Relaxed surfaces of BIr12Zn12 (Cm)

Miller indices refer to the conventional cell with roughly a = 9.8 Å, b = 8.4 Å, c = 18.3 Å, beta = 113.6°. A slab's termination, or an adsorbate's site, needn't be the most stable one. Unless it was free, the lattice is the bulk crystal's, which may come from another functional.

A (10-2) slab (6 B, 72 Ir and 72 Zn atoms), relaxed in RPBE with the first 87 atoms held:
150
Lattice="8.5137 0 0 0 20.9474 0 0 0 26.3146" pbc="T T F"
Zn 0 9.405 5.844
Zn 0 6.754 6.299
Zn 1.392 11.868 6.324
Zn 7.122 11.868 6.324
Zn 0 17.139 6.281
Zn 2.856 17.133 6.283
Zn 5.657 17.133 6.283
Zn 1.414 1.566 6.427
Zn 7.1 1.566 6.427
Zn 2.87 6.701 6.397
Zn 5.643 6.701 6.397
Zn 4.257 1.637 6.466
B 4.257 11.996 7.376
Ir 0 13.523 7.708
Ir 1.42 18.75 7.723
Ir 4.257 18.766 7.698
Ir 7.094 18.75 7.723
Ir 0 3.189 7.831
Ir 2.854 13.489 7.809
Ir 5.659 13.489 7.809
Ir 2.803 3.198 7.939
Ir 5.71 3.198 7.939
Ir 1.43 8.337 7.859
Ir 4.257 8.34 7.858
Ir 7.084 8.337 7.859
Ir 1.431 15.736 7.881
Ir 4.257 15.719 7.944
Ir 7.082 15.736 7.881
Ir 0 20.939 7.891
Ir 2.829 20.933 7.851
Ir 5.685 20.933 7.851
Ir 1.379 5.41 8.038
Ir 7.134 5.41 8.038
Ir 2.864 10.574 8.024
Ir 5.649 10.574 8.024
Ir 0 10.584 8.135
Ir 4.257 5.417 8.206
Zn 4.257 1.407 9.535
B 4.257 3.551 9.471
Zn 1.379 1.675 9.556
Zn 7.135 1.675 9.556
Zn 0 17.478 9.605
Zn 2.833 17.463 9.577
Zn 5.68 17.463 9.577
Zn 2.839 7.151 9.73
Zn 5.674 7.151 9.73
Zn 1.398 12.267 9.69
Zn 7.116 12.267 9.69
Zn 0 7.08 9.792
Zn 0 14.771 9.846
Zn 4.257 12.361 9.94
Zn 4.257 19.903 10.05
Zn 1.402 20.011 10.045
Zn 7.112 20.011 10.045
Zn 4.257 9.649 10.129
Zn 2.869 14.829 10.087
Zn 5.644 14.829 10.087
Zn 0 4.397 10.217
Zn 1.415 9.625 10.197
Zn 7.098 9.625 10.197
Zn 2.571 4.616 10.26
Zn 5.943 4.616 10.26
Ir 4.257 3.072 11.559
Ir 0 0.72 11.697
Ir 2.852 0.732 11.729
Ir 5.662 0.732 11.729
Ir 4.257 16.476 11.704
Ir 0 11.253 11.842
Ir 1.471 16.468 11.795
Ir 7.042 16.468 11.795
Ir 1.434 2.965 11.937
Ir 7.08 2.965 11.937
Ir 4.257 6.109 11.857
Ir 2.864 11.244 11.889
Ir 5.65 11.244 11.889
B 0 15.015 11.911
Ir 0 18.78 11.94
Ir 2.836 18.803 11.93
Ir 5.677 18.803 11.93
Ir 1.434 6.143 11.982
Ir 7.08 6.143 11.982
Ir 1.477 13.577 12
Ir 7.037 13.577 12
Ir 2.87 8.414 12.069
Ir 5.643 8.414 12.069
Ir 4.257 13.599 12.112
Ir 0 8.422 12.163
Zn 0.004 4.351 13.547
B 0.006 6.511 13.499
Zn 2.872 4.649 13.584
Zn 5.637 4.632 13.571
Zn 1.422 20.41 13.589
Zn 4.257 20.421 13.581
Zn 7.091 20.409 13.589
Zn 2.866 15.234 13.71
Zn 5.647 15.256 13.702
Zn 4.245 10.006 13.813
Zn 1.417 10.108 13.774
Zn 7.094 10.103 13.752
Zn 0.016 15.3 13.942
Zn 4.254 17.761 14.024
Zn 0.003 1.902 14.111
Zn 2.836 2.042 14.077
Zn 5.675 2.035 14.076
Zn 1.425 17.771 14.143
Zn 7.092 17.773 14.143
Zn 4.264 7.301 14.241
Zn 5.7 12.628 14.22
Zn 8.485 12.629 14.201
Zn 1.71 7.591 14.313
Zn 6.807 7.569 14.286
Zn 2.83 12.588 14.262
Ir 8.507 6 15.55
Ir 1.419 3.746 15.746
Ir 4.251 3.745 15.71
Ir 7.109 3.719 15.733
Ir 0.002 19.464 15.667
Ir 2.873 19.451 15.783
Ir 5.638 19.452 15.782
Ir 4.256 0.742 15.89
Ir 8.487 9.055 15.853
Ir 1.413 14.28 15.942
Ir 4.262 14.294 15.874
Ir 7.087 14.308 15.907
Ir 1.457 0.744 15.956
Ir 7.059 0.741 15.957
Ir 2.85 5.941 16.008
Ir 5.686 5.898 15.981
Ir 5.668 9.076 15.988
Ir 2.849 16.526 16.031
Ir 5.658 16.541 16.032
Ir 1.33 11.297 16.134
Ir 4.329 11.319 16.136
Ir 7.088 11.284 16.105
Ir 0.003 16.515 16.1
Ir 2.875 9.051 16.151
B 4.251 18.032 16.48
Zn 0.006 2.38 17.424
Zn 2.866 2.374 17.397
Zn 5.646 2.374 17.39
Zn 1.29 7.438 17.411
Zn 7.163 7.459 17.39
B 2.818 10.704 17.369
Zn 4.327 7.442 17.494
Zn 1.387 18.181 17.491
Zn 7.13 18.185 17.489
Zn 2.853 12.97 17.603
Zn 5.701 12.982 17.584
Zn 8.46 12.963 17.593
Zn 8.512 20.655 17.954

A (10-2) slab with Cl added as an adsorbate (6 B, 1 Cl, 72 Ir and 72 Zn atoms), relaxed in RPBE with the first 87 atoms held:
151
Lattice="8.5137 0 0 0 20.9474 0 0 0 26.3146" pbc="T T F"
Zn 0 9.405 5.844
Zn 0 6.754 6.299
Zn 1.392 11.868 6.324
Zn 7.122 11.868 6.324
Zn 0 17.139 6.281
Zn 2.856 17.133 6.283
Zn 5.657 17.133 6.283
Zn 1.414 1.566 6.427
Zn 7.1 1.566 6.427
Zn 2.87 6.701 6.397
Zn 5.643 6.701 6.397
Zn 4.257 1.637 6.466
B 4.257 11.996 7.376
Ir 0 13.523 7.708
Ir 1.42 18.75 7.723
Ir 4.257 18.766 7.698
Ir 7.094 18.75 7.723
Ir 0 3.189 7.831
Ir 2.854 13.489 7.809
Ir 5.659 13.489 7.809
Ir 2.803 3.198 7.939
Ir 5.71 3.198 7.939
Ir 1.43 8.337 7.859
Ir 4.257 8.34 7.858
Ir 7.084 8.337 7.859
Ir 1.431 15.736 7.881
Ir 4.257 15.719 7.944
Ir 7.082 15.736 7.881
Ir 0 20.939 7.891
Ir 2.829 20.933 7.851
Ir 5.685 20.933 7.851
Ir 1.379 5.41 8.038
Ir 7.134 5.41 8.038
Ir 2.864 10.574 8.024
Ir 5.649 10.574 8.024
Ir 0 10.584 8.135
Ir 4.257 5.417 8.206
Zn 4.257 1.407 9.535
B 4.257 3.551 9.471
Zn 1.379 1.675 9.556
Zn 7.135 1.675 9.556
Zn 0 17.478 9.605
Zn 2.833 17.463 9.577
Zn 5.68 17.463 9.577
Zn 2.839 7.151 9.73
Zn 5.674 7.151 9.73
Zn 1.398 12.267 9.69
Zn 7.116 12.267 9.69
Zn 0 7.08 9.792
Zn 0 14.771 9.846
Zn 4.257 12.361 9.94
Zn 4.257 19.903 10.05
Zn 1.402 20.011 10.045
Zn 7.112 20.011 10.045
Zn 4.257 9.649 10.129
Zn 2.869 14.829 10.087
Zn 5.644 14.829 10.087
Zn 0 4.397 10.217
Zn 1.415 9.625 10.197
Zn 7.098 9.625 10.197
Zn 2.571 4.616 10.26
Zn 5.943 4.616 10.26
Ir 4.257 3.072 11.559
Ir 0 0.72 11.697
Ir 2.852 0.732 11.729
Ir 5.662 0.732 11.729
Ir 4.257 16.476 11.704
Ir 0 11.253 11.842
Ir 1.471 16.468 11.795
Ir 7.042 16.468 11.795
Ir 1.434 2.965 11.937
Ir 7.08 2.965 11.937
Ir 4.257 6.109 11.857
Ir 2.864 11.244 11.889
Ir 5.65 11.244 11.889
B 0 15.015 11.911
Ir 0 18.78 11.94
Ir 2.836 18.803 11.93
Ir 5.677 18.803 11.93
Ir 1.434 6.143 11.982
Ir 7.08 6.143 11.982
Ir 1.477 13.577 12
Ir 7.037 13.577 12
Ir 2.87 8.414 12.069
Ir 5.643 8.414 12.069
Ir 4.257 13.599 12.112
Ir 0 8.422 12.163
Zn 0.004 4.348 13.547
B 8.512 6.503 13.498
Zn 2.874 4.641 13.577
Zn 5.637 4.632 13.569
Zn 1.422 20.413 13.588
Zn 4.257 20.423 13.581
Zn 7.091 20.414 13.59
Zn 2.86 15.232 13.706
Zn 5.646 15.261 13.694
Zn 4.251 10.013 13.81
Zn 1.422 10.11 13.778
Zn 7.097 10.11 13.752
Zn 0.003 15.319 13.934
Zn 4.252 17.766 14.022
Zn 0.002 1.901 14.11
Zn 2.836 2.04 14.075
Zn 5.674 2.036 14.074
Zn 1.427 17.779 14.14
Zn 7.089 17.785 14.139
Zn 4.268 7.303 14.233
Zn 5.7 12.625 14.23
Zn 8.492 12.631 14.212
Zn 1.695 7.578 14.296
Zn 6.812 7.575 14.288
Zn 2.833 12.578 14.283
Ir 8.505 5.996 15.551
Ir 1.419 3.744 15.743
Ir 4.253 3.743 15.709
Ir 7.107 3.722 15.732
Ir 0.001 19.471 15.664
Ir 4.281 14.31 15.845
Ir 2.871 19.459 15.783
Ir 5.638 19.461 15.783
Ir 4.255 0.749 15.892
Ir 8.499 9.09 15.864
Ir 1.399 14.297 15.91
Ir 7.089 14.327 15.911
Ir 1.456 0.75 15.958
Ir 7.059 0.749 15.958
Ir 2.851 5.937 15.984
Ir 5.686 5.901 15.975
Ir 5.673 9.102 15.978
Ir 2.852 16.535 16.027
Ir 5.661 16.557 16.027
Ir 2.878 9.058 16.076
Ir 7.09 11.3 16.106
Ir 0.003 16.534 16.093
Ir 1.366 11.286 16.203
Ir 4.303 11.31 16.202
B 4.25 18.044 16.478
Zn 0.005 2.384 17.427
Zn 2.866 2.376 17.4
Zn 5.647 2.376 17.395
Zn 1.308 7.445 17.374
Zn 7.162 7.472 17.371
Zn 4.317 7.458 17.459
B 2.826 10.561 17.541
Zn 2.859 13.07 17.546
Zn 1.388 18.192 17.493
Zn 7.131 18.196 17.493
Zn 5.698 12.986 17.573
Zn 8.475 12.968 17.578
Zn 0 20.658 17.955
Cl 2.817 10.448 19.356

A (10-2) slab with Cl added as an adsorbate (6 B, 1 Cl, 72 Ir and 72 Zn atoms), relaxed in RPBE with the first 87 atoms held:
151
Lattice="8.5137 0 0 0 20.9474 0 0 0 26.3146" pbc="T T F"
Zn 0 9.405 5.844
Zn 0 6.754 6.299
Zn 1.392 11.868 6.324
Zn 7.122 11.868 6.324
Zn 0 17.139 6.281
Zn 2.856 17.133 6.283
Zn 5.657 17.133 6.283
Zn 1.414 1.566 6.427
Zn 7.1 1.566 6.427
Zn 2.87 6.701 6.397
Zn 5.643 6.701 6.397
Zn 4.257 1.637 6.466
B 4.257 11.996 7.376
Ir 0 13.523 7.708
Ir 1.42 18.75 7.723
Ir 4.257 18.766 7.698
Ir 7.094 18.75 7.723
Ir 0 3.189 7.831
Ir 2.854 13.489 7.809
Ir 5.659 13.489 7.809
Ir 2.803 3.198 7.939
Ir 5.71 3.198 7.939
Ir 1.43 8.337 7.859
Ir 4.257 8.34 7.858
Ir 7.084 8.337 7.859
Ir 1.431 15.736 7.881
Ir 4.257 15.719 7.944
Ir 7.082 15.736 7.881
Ir 0 20.939 7.891
Ir 2.829 20.933 7.851
Ir 5.685 20.933 7.851
Ir 1.379 5.41 8.038
Ir 7.134 5.41 8.038
Ir 2.864 10.574 8.024
Ir 5.649 10.574 8.024
Ir 0 10.584 8.135
Ir 4.257 5.417 8.206
Zn 4.257 1.407 9.535
B 4.257 3.551 9.471
Zn 1.379 1.675 9.556
Zn 7.135 1.675 9.556
Zn 0 17.478 9.605
Zn 2.833 17.463 9.577
Zn 5.68 17.463 9.577
Zn 2.839 7.151 9.73
Zn 5.674 7.151 9.73
Zn 1.398 12.267 9.69
Zn 7.116 12.267 9.69
Zn 0 7.08 9.792
Zn 0 14.771 9.846
Zn 4.257 12.361 9.94
Zn 4.257 19.903 10.05
Zn 1.402 20.011 10.045
Zn 7.112 20.011 10.045
Zn 4.257 9.649 10.129
Zn 2.869 14.829 10.087
Zn 5.644 14.829 10.087
Zn 0 4.397 10.217
Zn 1.415 9.625 10.197
Zn 7.098 9.625 10.197
Zn 2.571 4.616 10.26
Zn 5.943 4.616 10.26
Ir 4.257 3.072 11.559
Ir 0 0.72 11.697
Ir 2.852 0.732 11.729
Ir 5.662 0.732 11.729
Ir 4.257 16.476 11.704
Ir 0 11.253 11.842
Ir 1.471 16.468 11.795
Ir 7.042 16.468 11.795
Ir 1.434 2.965 11.937
Ir 7.08 2.965 11.937
Ir 4.257 6.109 11.857
Ir 2.864 11.244 11.889
Ir 5.65 11.244 11.889
B 0 15.015 11.911
Ir 0 18.78 11.94
Ir 2.836 18.803 11.93
Ir 5.677 18.803 11.93
Ir 1.434 6.143 11.982
Ir 7.08 6.143 11.982
Ir 1.477 13.577 12
Ir 7.037 13.577 12
Ir 2.87 8.414 12.069
Ir 5.643 8.414 12.069
Ir 4.257 13.599 12.112
Ir 0 8.422 12.163
Zn 0.004 4.357 13.54
B 0.005 6.527 13.504
Zn 2.874 4.649 13.579
Zn 5.637 4.635 13.569
Zn 1.423 20.41 13.589
Zn 4.257 20.422 13.58
Zn 7.091 20.409 13.589
Zn 7.088 10.102 13.749
Zn 2.866 15.231 13.711
Zn 5.648 15.254 13.703
Zn 4.246 10 13.811
Zn 1.425 10.106 13.767
Zn 0.019 15.292 13.943
Zn 4.253 17.76 14.023
Zn 0.003 1.905 14.11
Zn 2.838 2.045 14.077
Zn 5.674 2.039 14.077
Zn 1.423 17.77 14.144
Zn 7.094 17.772 14.143
Zn 4.265 7.302 14.244
Zn 5.699 12.624 14.223
Zn 8.486 12.622 14.204
Zn 1.713 7.592 14.309
Zn 6.803 7.572 14.286
Zn 2.83 12.585 14.262
Ir 8.51 6.008 15.551
Ir 7.11 3.738 15.726
Ir 1.418 3.761 15.736
Ir 4.254 3.77 15.707
Ir 0.002 19.467 15.667
Ir 8.486 9.035 15.843
Ir 2.874 19.454 15.783
Ir 5.638 19.455 15.782
Ir 4.257 0.746 15.891
Ir 1.414 14.277 15.944
Ir 4.262 14.291 15.876
Ir 7.085 14.302 15.908
Ir 1.458 0.747 15.956
Ir 7.059 0.745 15.956
Ir 5.697 5.916 15.992
Ir 2.839 5.952 16.011
Ir 5.674 9.057 16.01
Ir 2.849 16.523 16.03
Ir 5.659 16.538 16.031
Ir 1.323 11.276 16.125
Ir 4.33 11.296 16.125
Ir 7.089 11.26 16.106
Ir 0.001 16.51 16.1
Ir 2.866 9.035 16.161
B 4.251 18.031 16.474
Zn 0.007 2.391 17.411
Zn 2.868 2.385 17.385
Zn 5.647 2.386 17.38
B 2.818 10.693 17.366
Zn 4.315 7.432 17.51
Zn 1.347 7.455 17.513
Zn 7.126 7.479 17.483
Zn 1.387 18.179 17.486
Zn 7.129 18.184 17.485
Zn 8.462 12.946 17.583
Zn 2.853 12.952 17.593
Zn 5.697 12.964 17.575
Zn -0.001 20.661 17.951
Cl 8.484 7.242 19.426

A (10-2) slab with Cl added as an adsorbate (6 B, 1 Cl, 72 Ir and 72 Zn atoms), relaxed in RPBE with the first 87 atoms held:
151
Lattice="8.5137 0 0 0 20.9474 0 0 0 26.3146" pbc="T T F"
Zn 0 9.405 5.844
Zn 0 6.754 6.299
Zn 1.392 11.868 6.324
Zn 7.122 11.868 6.324
Zn 0 17.139 6.281
Zn 2.856 17.133 6.283
Zn 5.657 17.133 6.283
Zn 1.414 1.566 6.427
Zn 7.1 1.566 6.427
Zn 2.87 6.701 6.397
Zn 5.643 6.701 6.397
Zn 4.257 1.637 6.466
B 4.257 11.996 7.376
Ir 0 13.523 7.708
Ir 1.42 18.75 7.723
Ir 4.257 18.766 7.698
Ir 7.094 18.75 7.723
Ir 0 3.189 7.831
Ir 2.854 13.489 7.809
Ir 5.659 13.489 7.809
Ir 2.803 3.198 7.939
Ir 5.71 3.198 7.939
Ir 1.43 8.337 7.859
Ir 4.257 8.34 7.858
Ir 7.084 8.337 7.859
Ir 1.431 15.736 7.881
Ir 4.257 15.719 7.944
Ir 7.082 15.736 7.881
Ir 0 20.939 7.891
Ir 2.829 20.933 7.851
Ir 5.685 20.933 7.851
Ir 1.379 5.41 8.038
Ir 7.134 5.41 8.038
Ir 2.864 10.574 8.024
Ir 5.649 10.574 8.024
Ir 0 10.584 8.135
Ir 4.257 5.417 8.206
Zn 4.257 1.407 9.535
B 4.257 3.551 9.471
Zn 1.379 1.675 9.556
Zn 7.135 1.675 9.556
Zn 0 17.478 9.605
Zn 2.833 17.463 9.577
Zn 5.68 17.463 9.577
Zn 2.839 7.151 9.73
Zn 5.674 7.151 9.73
Zn 1.398 12.267 9.69
Zn 7.116 12.267 9.69
Zn 0 7.08 9.792
Zn 0 14.771 9.846
Zn 4.257 12.361 9.94
Zn 4.257 19.903 10.05
Zn 1.402 20.011 10.045
Zn 7.112 20.011 10.045
Zn 4.257 9.649 10.129
Zn 2.869 14.829 10.087
Zn 5.644 14.829 10.087
Zn 0 4.397 10.217
Zn 1.415 9.625 10.197
Zn 7.098 9.625 10.197
Zn 2.571 4.616 10.26
Zn 5.943 4.616 10.26
Ir 4.257 3.072 11.559
Ir 0 0.72 11.697
Ir 2.852 0.732 11.729
Ir 5.662 0.732 11.729
Ir 4.257 16.476 11.704
Ir 0 11.253 11.842
Ir 1.471 16.468 11.795
Ir 7.042 16.468 11.795
Ir 1.434 2.965 11.937
Ir 7.08 2.965 11.937
Ir 4.257 6.109 11.857
Ir 2.864 11.244 11.889
Ir 5.65 11.244 11.889
B 0 15.015 11.911
Ir 0 18.78 11.94
Ir 2.836 18.803 11.93
Ir 5.677 18.803 11.93
Ir 1.434 6.143 11.982
Ir 7.08 6.143 11.982
Ir 1.477 13.577 12
Ir 7.037 13.577 12
Ir 2.87 8.414 12.069
Ir 5.643 8.414 12.069
Ir 4.257 13.599 12.112
Ir 0 8.422 12.163
Zn 0.004 4.353 13.543
B 0.007 6.513 13.498
Zn 5.634 4.628 13.569
Zn 2.879 4.652 13.579
Zn 1.419 20.408 13.587
Zn 4.257 20.42 13.578
Zn 7.09 20.414 13.602
Zn 2.864 15.228 13.705
Zn 5.648 15.246 13.69
Zn 4.244 10.004 13.813
Zn 1.417 10.105 13.773
Zn 7.093 10.101 13.751
Zn 0.015 15.302 13.946
Zn 4.251 17.76 14.015
Zn 8.506 1.901 14.114
Zn 5.689 2.028 14.087
Zn 2.853 2.05 14.065
Zn 4.265 7.303 14.24
Zn 5.7 12.62 14.218
Zn 8.483 12.627 14.198
Zn 1.413 17.773 14.156
Zn 7.104 17.778 14.159
Zn 1.712 7.59 14.311
Zn 6.807 7.567 14.284
Zn 2.829 12.579 14.254
Ir 8.51 6.002 15.547
Ir 4.253 3.747 15.718
Ir 7.105 3.726 15.722
Ir 1.43 3.751 15.724
Ir 0.016 19.466 15.748
Ir 2.863 19.449 15.765
Ir 5.633 19.458 15.779
Ir 4.258 0.744 15.882
Ir 1.467 0.751 15.942
Ir 8.487 9.051 15.853
Ir 1.412 14.267 15.937
Ir 4.254 14.272 15.868
Ir 7.089 14.303 15.903
Ir 7.077 0.73 16.002
Ir 2.854 5.945 16.009
Ir 5.684 5.904 15.981
Ir 5.669 9.068 15.989
Ir 2.852 16.511 16.031
Ir 5.631 16.511 16.002
Ir 1.33 11.294 16.128
Ir 4.327 11.312 16.134
Ir 7.086 11.279 16.106
Ir 0.02 16.5 16.127
Ir 2.874 9.045 16.153
B 4.244 18.033 16.455
Zn 0.019 2.436 17.412
Zn 2.865 2.374 17.397
Zn 5.647 2.372 17.389
Zn 1.29 7.435 17.415
Zn 7.165 7.456 17.397
B 2.815 10.697 17.37
Zn 7.057 18.114 17.404
Zn 4.327 7.443 17.504
Zn 1.463 18.134 17.545
Zn 2.848 12.96 17.609
Zn 5.701 12.976 17.583
Zn 8.459 12.956 17.594
Zn 0.13 20.795 17.987
Cl 0.895 19.278 19.642
